Relaxed surfaces of CaMgNi4 (F-43m)

Miller indices refer to the conventional cell with roughly a = 6.9 Å. A slab's termination, or an adsorbate's site, needn't be the most stable one. Unless it was free, the lattice is the bulk crystal's, which may come from another functional.

A (311) slab (4 Ca, 4 Mg and 16 Ni atoms, net moment 4.2 μB), relaxed in RPBE with the first 12 atoms held:
24
Lattice="5.0229 0 0 -2.5114 8.3295 0 0 0 22.7856" pbc="T T F"
Ni 2.511 8.32 6.484
Ca 2.511 3.885 6.799
Ni -1.248 6.473 7.441
Ni 1.248 6.473 7.441
Mg 2.511 0.65 7.463
Ni 0 2.191 7.464
Ni 0 4.553 8.402
Ca 0 0 9.207
Ni 1.264 2.648 9.479
Ni 3.759 2.648 9.479
Ni 0 6.81 9.466
Mg 2.511 5.301 9.742
Ni 2.511 0.772 10.603
Ca 0 4.532 11.293
Ni 2.511 2.975 11.594
Ni -1.234 7.227 11.64
Ni 1.234 7.227 11.64
Mg 0 1.486 11.942
Ni 2.511 5.321 12.699
Ni 1.222 3.466 13.583
Ni 3.801 3.466 13.583
Ni 2.511 7.479 13.651
Ca 2.511 0.859 13.897
Mg 0 5.944 13.971

A (311) slab (4 Ca, 4 Mg and 16 Ni atoms, net moment 4.2 μB), relaxed in RPBE with the first 12 atoms held:
24
Lattice="5.0229 0 0 -2.5114 8.3295 0 0 0 22.7856" pbc="T T F"
Mg 0 5.941 6.272
Ca 2.511 0.845 6.455
Ni 2.511 7.494 6.64
Ni 1.221 3.456 6.675
Ni 3.802 3.456 6.675
Ni 2.511 5.318 7.542
Mg 0 1.514 8.402
Ni 2.511 3.024 8.678
Ni -1.264 7.191 8.664
Ni 1.264 7.191 8.664
Ca 0 4.543 8.937
Ni 2.511 0.767 9.742
Mg 2.511 5.246 10.626
Ni 0 6.788 10.766
Ni 1.3 2.667 10.865
Ni 3.723 2.667 10.865
Ca 2.511 8.325 11.022
Ni 0 4.509 11.949
Mg 2.511 0.649 12.789
Ni 0 2.162 12.838
Ni -1.244 6.463 12.817
Ni 1.244 6.463 12.817
Ca 2.511 3.874 13.546
Ni 2.511 8.292 13.77

A (311) slab with O added as an adsorbate (8 Ca, 8 Mg, 32 Ni and 1 O atoms, net moment 9.2 μB), relaxed in RPBE with the first 24 atoms held:
49
Lattice="2.5114 8.3295 0 -10.0457 0 0 0 0 22.7856" pbc="T T F"
Ni -7.534 8.32 6.484
Ni -2.511 8.32 6.484
Ca -7.534 3.885 6.799
Ca -2.511 3.885 6.799
Ni -6.27 6.473 7.441
Ni -3.775 6.473 7.441
Ni -1.248 6.473 7.441
Ni 1.248 6.473 7.441
Mg -7.534 0.65 7.463
Mg -2.511 0.65 7.463
Ni -5.023 2.191 7.464
Ni 0 2.191 7.464
Ni -5.023 4.553 8.402
Ni 0 4.553 8.402
Ca -5.023 0 9.207
Ca 0 0 9.207
Ni -8.782 2.648 9.479
Ni -6.287 2.648 9.479
Ni -3.759 2.648 9.479
Ni -1.264 2.648 9.479
Ni -5.023 6.81 9.466
Ni 0 6.81 9.466
Mg -7.534 5.301 9.742
Mg -2.511 5.301 9.742
Ni -7.527 0.765 10.609
Ni -2.502 0.773 10.607
Ca -0.008 4.526 11.28
Ca -5.013 4.551 11.314
Ni -7.531 2.975 11.59
Ni -2.509 2.975 11.604
Ni -6.289 7.209 11.577
Ni -1.236 7.21 11.615
Ni -3.79 7.237 11.657
Ni 1.228 7.247 11.69
Mg -5.033 1.489 11.966
Mg 0.069 1.471 11.954
Ni -7.561 5.297 12.617
Ni -2.524 5.34 12.732
Ni -8.821 3.468 13.574
Ni -6.251 3.498 13.575
Ni -3.805 3.47 13.599
Ni -1.215 3.479 13.58
Ni -2.378 7.52 13.632
Ni -7.424 7.399 13.712
Ca -2.437 0.852 13.875
Mg 0.024 5.95 13.941
Ca -7.467 0.848 14.135
Mg -5.038 5.943 14.114
O -6.018 7.459 14.902

A (311) slab (8 Ca, 8 Mg and 32 Ni atoms, net moment 8.6 μB), relaxed in RPBE with the first 24 atoms held:
48
Lattice="2.5114 8.3295 0 -10.0457 0 0 0 0 22.7856" pbc="T T F"
Ni -7.534 8.32 6.484
Ni -2.511 8.32 6.484
Ca -7.534 3.885 6.799
Ca -2.511 3.885 6.799
Ni -6.27 6.473 7.441
Ni -3.775 6.473 7.441
Ni -1.248 6.473 7.441
Ni 1.248 6.473 7.441
Mg -7.534 0.65 7.463
Mg -2.511 0.65 7.463
Ni -5.023 2.191 7.464
Ni 0 2.191 7.464
Ni -5.023 4.553 8.402
Ni 0 4.553 8.402
Ca -5.023 0 9.207
Ca 0 0 9.207
Ni -8.782 2.648 9.479
Ni -6.287 2.648 9.479
Ni -3.759 2.648 9.479
Ni -1.264 2.648 9.479
Ni -5.023 6.81 9.466
Ni 0 6.81 9.466
Mg -7.534 5.301 9.742
Mg -2.511 5.301 9.742
Ni -7.533 0.771 10.603
Ni -2.51 0.772 10.603
Ca -5.022 4.532 11.293
Ca 0.001 4.533 11.292
Ni -7.533 2.975 11.597
Ni -2.51 2.974 11.596
Ni -6.256 7.225 11.641
Ni -3.788 7.226 11.643
Ni -1.233 7.225 11.642
Ni 1.235 7.226 11.644
Mg -5.022 1.484 11.948
Mg 0.007 1.484 11.945
Ni -7.532 5.32 12.701
Ni -2.511 5.32 12.702
Ni -8.823 3.465 13.586
Ni -6.242 3.464 13.586
Ni -3.799 3.462 13.587
Ni -1.22 3.464 13.585
Ni -7.527 7.479 13.654
Ni -2.503 7.481 13.653
Ca -7.532 0.85 13.894
Ca -2.504 0.85 13.891
Mg -5.026 5.946 13.975
Mg 0.001 5.939 13.977
